Relaxed crystal structures

Sc2SnP (R-3m), relaxed in r2SCAN:
{"group": "R-3m", "cell": {"a": 3.686, "c": 22.125}, "sites": [["Sc", "6c", 0, 0, 0.2331], ["Sn", "3a", 0, 0, 0], ["P", "3b", 0, 0, 0.5]]}

Sc6Sn5 (Ibam), relaxed in r2SCAN:
{"group": "Ibam", "cell": {"a": 19.078, "b": 8.853, "c": 6.089}, "sites": [["Sc", "8j", 0.1417, 0.1152, 0], ["Sc", "8j", 0.4389, 0.2378, 0], ["Sc", "8f", 0.306, 0, 0.25], ["Sn", "8j", 0.2925, 0.3038, 0], ["Sn", "8j", 0.0729, 0.4031, 0], ["Sn", "4a", 0, 0, 0.25]]}

ScSn (I41/amd), relaxed in r2SCAN:
{"group": "I4_1/amd", "origin": 1, "cell": {"a": 4.191, "c": 21.626}, "sites": [["Sc", "8e", 0, 0, 0.3102], ["Sn", "8e", 0, 0, 0.1745]]}

ScSn (I41/amd), relaxed in r2SCAN:
{"group": "I4_1/amd", "origin": 1, "cell": {"a": 4.219, "c": 10.188}, "sites": [["Sc", "4a", 0, 0, 0], ["Sn", "4b", 0, 0, 0.5]]}

ScSn3 (Cmcm), relaxed in PBEsol:
{"group": "Cmcm", "cell": {"a": 4.258, "b": 20.949, "c": 4.296}, "sites": [["Sc", "4c", 0, 0.4258, 0.25], ["Sn", "4c", 0, 0.0481, 0.25], ["Sn", "4c", 0, 0.8194, 0.25], ["Sn", "4c", 0, 0.6801, 0.25]]}

ScSn4 (Cmcm), relaxed in PBEsol:
{"group": "Cmcm", "cell": {"a": 4.32, "b": 26.949, "c": 4.257}, "sites": [["Sc", "4c", 0, 0.4465, 0.25], ["Sn", "4c", 0, 0.0385, 0.25], ["Sn", "4c", 0, 0.8624, 0.25], ["Sn", "4c", 0, 0.6392, 0.25], ["Sn", "4c", 0, 0.7496, 0.25]]}

ScSn4 (Cmcm), relaxed in r2SCAN:
{"group": "Cmcm", "cell": {"a": 4.336, "b": 27.345, "c": 4.292}, "sites": [["Sc", "4c", 0, 0.4451, 0.25], ["Sn", "4c", 0, 0.0377, 0.25], ["Sn", "4c", 0, 0.8614, 0.25], ["Sn", "4c", 0, 0.6401, 0.25], ["Sn", "4c", 0, 0.7496, 0.25]]}

ScSn4 (Cmmm), relaxed in r2SCAN:
{"group": "Cmmm", "cell": {"a": 4.314, "b": 27.346, "c": 4.307}, "sites": [["Sc", "4j", 0, 0.3063, 0.5], ["Sn", "4i", 0, 0.2125, 0], ["Sn", "4i", 0, 0.3898, 0], ["Sn", "4j", 0, 0.1101, 0.5], ["Sn", "2b", 0.5, 0, 0], ["Sn", "2d", 0, 0, 0.5]]}

ScSn5 (Cmcm), relaxed in PBEsol:
{"group": "Cmcm", "cell": {"a": 4.291, "b": 33.21, "c": 4.262}, "sites": [["Sc", "4c", 0, 0.4553, 0.25], ["Sn", "4c", 0, 0.031, 0.25], ["Sn", "4c", 0, 0.8868, 0.25], ["Sn", "4c", 0, 0.6137, 0.25], ["Sn", "4c", 0, 0.7966, 0.25], ["Sn", "4c", 0, 0.7034, 0.25]]}

Sc2Sn7 (Pmmn), relaxed in r2SCAN:
{"group": "Pmmn", "origin": 2, "cell": {"a": 4.276, "b": 4.291, "c": 24.689}, "sites": [["Sn", "2a", 0.25, 0.25, 0.0002], ["Sc", "2b", 0.25, 0.75, 0.0959], ["Sn", "2b", 0.25, 0.75, 0.8837], ["Sn", "2a", 0.25, 0.25, 0.199], ["Sc", "2a", 0.25, 0.25, 0.7791], ["Sn", "2b", 0.25, 0.75, 0.3155], ["Sn", "2b", 0.25, 0.75, 0.6862], ["Sn", "2b", 0.25, 0.75, 0.4364], ["Sn", "2b", 0.25, 0.75, 0.5645]]}

Sc2Sn7 (I-4m2), relaxed in PBEsol:
{"group": "I-4m2", "cell": {"a": 4.253, "c": 48.616}, "sites": [["Sn", "2a", 0, 0, 0], ["Sn", "2b", 0, 0, 0.5], ["Sc", "4f", 0, 0.5, 0.0483], ["Sn", "4f", 0, 0.5, 0.9427], ["Sn", "4e", 0, 0, 0.0997], ["Sc", "4e", 0, 0, 0.3906], ["Sn", "4f", 0, 0.5, 0.1567], ["Sn", "4f", 0, 0.5, 0.8434], ["Sn", "4f", 0, 0.5, 0.2178], ["Sn", "4f", 0, 0.5, 0.7816]]}

Sc2Sn7 (I-4m2), relaxed in r2SCAN:
{"group": "I-4m2", "cell": {"a": 4.28, "c": 49.396}, "sites": [["Sn", "2a", 0, 0, 0], ["Sn", "2b", 0, 0, 0.5], ["Sc", "4f", 0, 0.5, 0.048], ["Sn", "4f", 0, 0.5, 0.9421], ["Sn", "4e", 0, 0, 0.0994], ["Sc", "4e", 0, 0, 0.3897], ["Sn", "4f", 0, 0.5, 0.1573], ["Sn", "4f", 0, 0.5, 0.8427], ["Sn", "4f", 0, 0.5, 0.2175], ["Sn", "4f", 0, 0.5, 0.7815]]}

Sc2Sn7 (Immm), relaxed in r2SCAN:
{"group": "Immm", "cell": {"a": 4.31, "b": 4.319, "c": 48.493}, "sites": [["Sn", "2a", 0, 0, 0], ["Sn", "2c", 0.5, 0.5, 0], ["Sn", "4i", 0, 0, 0.0619], ["Sn", "4i", 0, 0, 0.4384], ["Sc", "4j", 0.5, 0, 0.1085], ["Sn", "4j", 0.5, 0, 0.3805], ["Sn", "4i", 0, 0, 0.1612], ["Sc", "4i", 0, 0, 0.3264], ["Sn", "4j", 0.5, 0, 0.2199], ["Sn", "4j", 0.5, 0, 0.2802]]}
